Relaxed surfaces of Mg2MnO4 (P4122)

Miller indices refer to the conventional cell with roughly a = 5.9 Å, c = 8.3 Å. A slab's termination, or an adsorbate's site, needn't be the most stable one. Unless it was free, the lattice is the bulk crystal's, which may come from another functional.

A (110) slab with CO added as an adsorbate (1 C, 16 Mg, 8 Mn and 33 O atoms), relaxed in r2SCAN with the first 29 atoms held:
58
Lattice="8.2218 0 0 0 8.3401 0 0 0 22.6601" pbc="T T F"
O 4.017 3.201 6.785
O 6.405 5.137 6.784
O 2.161 1.332 6.885
O 0.037 7.006 6.885
Mg 4.099 1.051 7.028
O 0.184 3.313 7.004
O 2.015 5.026 7.003
Mg 6.321 7.288 7.027
O 6.145 1.05 7.141
Mn 2.138 3.118 7.103
Mg 6.231 3.111 7.091
Mn 0.06 5.22 7.103
Mg 4.185 5.23 7.088
O 4.276 7.29 7.14
Mg 1.099 -0.001 7.844
O 2.108 3.207 8.897
O 0.09 5.132 8.896
O 4.33 0.912 9.038
Mn 6.243 1.01 9.045
Mn 4.177 7.329 9.045
O 6.09 7.428 9.038
O 6.296 2.853 9.058
Mg 0.102 3.075 9.113
Mg 2.097 5.266 9.111
O 4.126 5.487 9.056
O 8.153 0.996 9.165
O 2.268 7.344 9.164
Mg 3.155 2.071 10.08
Mg 7.266 6.27 10.08
O 6.377 0.99 10.995
Mg 4.205 5.233 11.046
O 4.039 7.334 10.994
O 1.974 0.908 11.112
Mn 0.062 1.01 11.11
O 0.007 2.851 11.102
Mg 6.184 3.064 11.055
O 2.178 5.484 11.099
Mn 2.131 7.327 11.109
O 0.218 7.427 11.12
O 4.187 3.186 11.308
O 6.218 5.131 11.26
Mg 5.205 8.332 12.303
O 0.163 1.051 13.019
Mn 6.258 5.232 13.048
O 2.034 7.29 13.015
Mg 2.203 1.053 13.108
Mg 0.081 3.115 13.064
Mn 4.183 3.129 13.145
Mg 2.113 5.231 13.058
Mg 8.215 7.297 13.127
O 6.155 3.32 13.162
O 4.302 5.045 13.159
O 4.139 1.305 13.282
O 6.277 7.013 13.275
O 2.268 3.204 13.385
O 8.132 5.149 13.371
C 4.366 2.965 15.229
O 4.468 2.706 16.321

A (110) slab with CO added as an adsorbate (1 C, 16 Mg, 8 Mn and 33 O atoms), relaxed in r2SCAN with the first 29 atoms held:
58
Lattice="8.2218 0 0 0 8.3401 0 0 0 22.6601" pbc="T T F"
O 4.017 3.201 6.785
O 6.405 5.137 6.784
O 2.161 1.332 6.885
O 0.037 7.006 6.885
Mg 4.099 1.051 7.028
O 0.184 3.313 7.004
O 2.015 5.026 7.003
Mg 6.321 7.288 7.027
O 6.145 1.05 7.141
Mn 2.138 3.118 7.103
Mg 6.231 3.111 7.091
Mn 0.06 5.22 7.103
Mg 4.185 5.23 7.088
O 4.276 7.29 7.14
Mg 1.099 -0.001 7.844
O 2.108 3.207 8.897
O 0.09 5.132 8.896
O 4.33 0.912 9.038
Mn 6.243 1.01 9.045
Mn 4.177 7.329 9.045
O 6.09 7.428 9.038
O 6.296 2.853 9.058
Mg 0.102 3.075 9.113
Mg 2.097 5.266 9.111
O 4.126 5.487 9.056
O 8.153 0.996 9.165
O 2.268 7.344 9.164
Mg 3.155 2.071 10.08
Mg 7.266 6.27 10.08
O 6.378 0.996 10.997
Mg 6.208 3.072 11.047
Mg 4.212 5.265 11.046
O 4.042 7.342 10.994
O 1.979 0.911 11.122
Mn 0.066 1.008 11.118
O 0.015 2.854 11.101
O 2.182 5.485 11.102
Mn 2.129 7.328 11.117
O 0.216 7.428 11.14
O 4.201 3.206 11.264
O 6.219 5.13 11.261
Mg 5.207 8.338 12.31
O 0.169 1.062 13.02
O 2.047 7.292 13.015
Mg 2.213 1.052 13.128
Mg 0.079 3.111 13.065
Mn 4.172 3.119 13.056
Mg 2.123 5.23 13.065
Mn 6.25 5.217 13.052
O 6.125 3.31 13.156
O 4.295 5.025 13.155
Mg 8.221 7.31 13.189
O 4.151 1.333 13.279
O 6.263 7.002 13.277
O 2.296 3.204 13.376
O 8.123 5.128 13.384
C 7.923 7.323 15.585
O 7.488 7.194 16.613

A (110) slab (16 Mg, 8 Mn and 32 O atoms), relaxed in r2SCAN with the first 29 atoms held:
56
Lattice="8.2218 0 0 0 8.3401 0 0 0 22.6601" pbc="T T F"
O 4.017 3.201 6.785
O 6.405 5.137 6.784
O 2.161 1.332 6.885
O 0.037 7.006 6.885
Mg 4.099 1.051 7.028
O 0.184 3.313 7.004
O 2.015 5.026 7.003
Mg 6.321 7.288 7.027
O 6.145 1.05 7.141
Mn 2.138 3.118 7.103
Mg 6.231 3.111 7.091
Mn 0.06 5.22 7.103
Mg 4.185 5.23 7.088
O 4.276 7.29 7.14
Mg 1.099 -0.001 7.844
O 2.108 3.207 8.897
O 0.09 5.132 8.896
O 4.33 0.912 9.038
Mn 6.243 1.01 9.045
Mn 4.177 7.329 9.045
O 6.09 7.428 9.038
O 6.296 2.853 9.058
Mg 0.102 3.075 9.113
Mg 2.097 5.266 9.111
O 4.126 5.487 9.056
O 8.153 0.996 9.165
O 2.268 7.344 9.164
Mg 3.155 2.071 10.08
Mg 7.266 6.27 10.08
O 6.378 0.995 10.996
Mg 6.208 3.074 11.049
Mg 4.213 5.265 11.047
O 4.042 7.343 10.995
O 1.98 0.911 11.122
Mn 0.067 1.01 11.115
O 0.015 2.853 11.104
O 2.184 5.486 11.103
Mn 2.132 7.329 11.115
O 0.219 7.428 11.122
O 4.201 3.207 11.264
O 6.219 5.133 11.263
Mg 5.21 0 12.317
O 0.165 1.049 13.02
O 2.035 7.29 13.019
Mg 2.209 1.052 13.132
Mg 0.075 3.111 13.071
Mn 4.171 3.119 13.057
Mg 2.126 5.229 13.07
Mn 6.25 5.221 13.057
Mg 8.212 7.288 13.132
O 6.126 3.313 13.156
O 4.294 5.027 13.155
O 4.148 1.333 13.276
O 6.273 7.006 13.275
O 2.294 3.202 13.375
O 8.126 5.138 13.374

A (110) slab (16 Mg, 8 Mn and 32 O atoms), relaxed in HSE06+D4 with the first 29 atoms held:
56
Lattice="8.2218 0 0 0 8.3401 0 0 0 22.6601" pbc="T T F"
O 4.017 3.201 6.785
O 6.405 5.137 6.784
O 2.161 1.332 6.885
O 0.037 7.006 6.885
Mg 4.099 1.051 7.028
O 0.184 3.313 7.004
O 2.015 5.026 7.003
Mg 6.321 7.288 7.027
O 6.145 1.05 7.141
Mn 2.138 3.118 7.103
Mg 6.231 3.111 7.091
Mn 0.06 5.22 7.103
Mg 4.185 5.23 7.088
O 4.276 7.29 7.14
Mg 1.099 -0.001 7.844
O 2.108 3.207 8.897
O 0.09 5.132 8.896
O 4.33 0.912 9.038
Mn 6.243 1.01 9.045
Mn 4.177 7.329 9.045
O 6.09 7.428 9.038
O 6.296 2.853 9.058
Mg 0.102 3.075 9.113
Mg 2.097 5.266 9.111
O 4.126 5.487 9.056
O 8.153 0.996 9.165
O 2.268 7.344 9.164
Mg 3.155 2.071 10.08
Mg 7.266 6.27 10.08
O 6.388 0.995 10.978
Mg 6.208 3.073 11.029
Mg 4.213 5.266 11.028
O 4.033 7.344 10.978
O 1.971 0.907 11.097
Mn 0.069 1.009 11.093
O 0.013 2.84 11.086
O 2.186 5.499 11.084
Mn 2.13 7.331 11.092
O 0.228 7.432 11.097
O 4.203 3.212 11.24
O 6.218 5.128 11.24
Mg 5.21 0 12.284
O 0.171 1.052 12.985
Mg 0.072 3.11 13.033
Mn 4.171 3.123 13.02
Mg 2.125 5.229 13.031
Mn 6.25 5.218 13.02
O 2.028 7.288 12.984
Mg 2.208 1.054 13.095
O 6.119 3.318 13.12
O 4.303 5.022 13.12
Mg 8.212 7.287 13.094
O 4.142 1.342 13.221
O 6.279 6.999 13.22
O 2.308 3.211 13.334
O 8.114 5.13 13.334

A (110) slab with CO added as an adsorbate (1 C, 16 Mg, 8 Mn and 33 O atoms), relaxed in HSE06+D4 with the first 29 atoms held:
58
Lattice="8.2218 0 0 0 8.3401 0 0 0 22.6601" pbc="T T F"
O 4.017 3.201 6.785
O 6.405 5.137 6.784
O 2.161 1.332 6.885
O 0.037 7.006 6.885
Mg 4.099 1.051 7.028
O 0.184 3.313 7.004
O 2.015 5.026 7.003
Mg 6.321 7.288 7.027
O 6.145 1.05 7.141
Mn 2.138 3.118 7.103
Mg 6.231 3.111 7.091
Mn 0.06 5.22 7.103
Mg 4.185 5.23 7.088
O 4.276 7.29 7.14
Mg 1.099 -0.001 7.844
O 2.108 3.207 8.897
O 0.09 5.132 8.896
O 4.33 0.912 9.038
Mn 6.243 1.01 9.045
Mn 4.177 7.329 9.045
O 6.09 7.428 9.038
O 6.296 2.853 9.058
Mg 0.102 3.075 9.113
Mg 2.097 5.266 9.111
O 4.126 5.487 9.056
O 8.153 0.996 9.165
O 2.268 7.344 9.164
Mg 3.155 2.071 10.08
Mg 7.266 6.27 10.08
O 6.387 0.99 10.978
Mg 6.187 3.064 11.037
Mg 4.205 5.237 11.029
O 4.03 7.335 10.976
O 1.966 0.904 11.089
Mn 0.065 1.008 11.09
O 0.006 2.838 11.085
O 2.181 5.497 11.082
Mn 2.129 7.329 11.089
O 0.226 7.432 11.096
O 6.216 5.126 11.24
O 4.19 3.193 11.284
Mg 5.204 8.333 12.274
O 0.17 1.052 12.986
Mg 0.083 3.115 13.027
Mg 2.119 5.231 13.024
Mn 6.256 5.227 13.016
O 2.028 7.288 12.983
Mg 2.205 1.053 13.075
Mn 4.181 3.13 13.098
O 6.146 3.325 13.13
O 4.308 5.036 13.128
Mg 8.214 7.295 13.092
O 4.136 1.315 13.232
O 6.28 7.005 13.226
O 2.285 3.211 13.346
O 8.116 5.141 13.336
C 4.39 2.955 15.229
O 4.515 2.686 16.31

A (110) slab with CO added as an adsorbate (1 C, 16 Mg, 8 Mn and 33 O atoms), relaxed in HSE06+D4 with the first 29 atoms held:
58
Lattice="8.2218 0 0 0 8.3401 0 0 0 22.6601" pbc="T T F"
O 4.017 3.201 6.785
O 6.405 5.137 6.784
O 2.161 1.332 6.885
O 0.037 7.006 6.885
Mg 4.099 1.051 7.028
O 0.184 3.313 7.004
O 2.015 5.026 7.003
Mg 6.321 7.288 7.027
O 6.145 1.05 7.141
Mn 2.138 3.118 7.103
Mg 6.231 3.111 7.091
Mn 0.06 5.22 7.103
Mg 4.185 5.23 7.088
O 4.276 7.29 7.14
Mg 1.099 -0.001 7.844
O 2.108 3.207 8.897
O 0.09 5.132 8.896
O 4.33 0.912 9.038
Mn 6.243 1.01 9.045
Mn 4.177 7.329 9.045
O 6.09 7.428 9.038
O 6.296 2.853 9.058
Mg 0.102 3.075 9.113
Mg 2.097 5.266 9.111
O 4.126 5.487 9.056
O 8.153 0.996 9.165
O 2.268 7.344 9.164
Mg 3.155 2.071 10.08
Mg 7.266 6.27 10.08
O 6.388 0.995 10.979
Mg 6.209 3.071 11.03
Mg 4.211 5.265 11.028
O 4.032 7.343 10.976
O 1.971 0.907 11.098
Mn 0.069 1.006 11.097
O 0.013 2.84 11.084
O 2.185 5.498 11.086
Mn 2.127 7.331 11.096
O 0.225 7.432 11.115
O 4.203 3.21 11.245
O 6.217 5.125 11.24
Mg 5.207 8.339 12.278
O 0.175 1.064 12.987
Mg 0.077 3.113 13.03
Mn 4.173 3.121 13.025
Mg 2.134 5.233 13.033
Mn 6.25 5.215 13.019
O 2.04 7.289 12.983
Mg 2.213 1.052 13.093
O 6.118 3.316 13.125
O 4.3 5.019 13.125
Mg 8.221 7.302 13.146
O 4.146 1.34 13.229
O 6.268 6.996 13.222
O 2.312 3.211 13.342
O 8.105 5.123 13.345
C 7.883 7.47 15.569
O 7.421 7.487 16.589
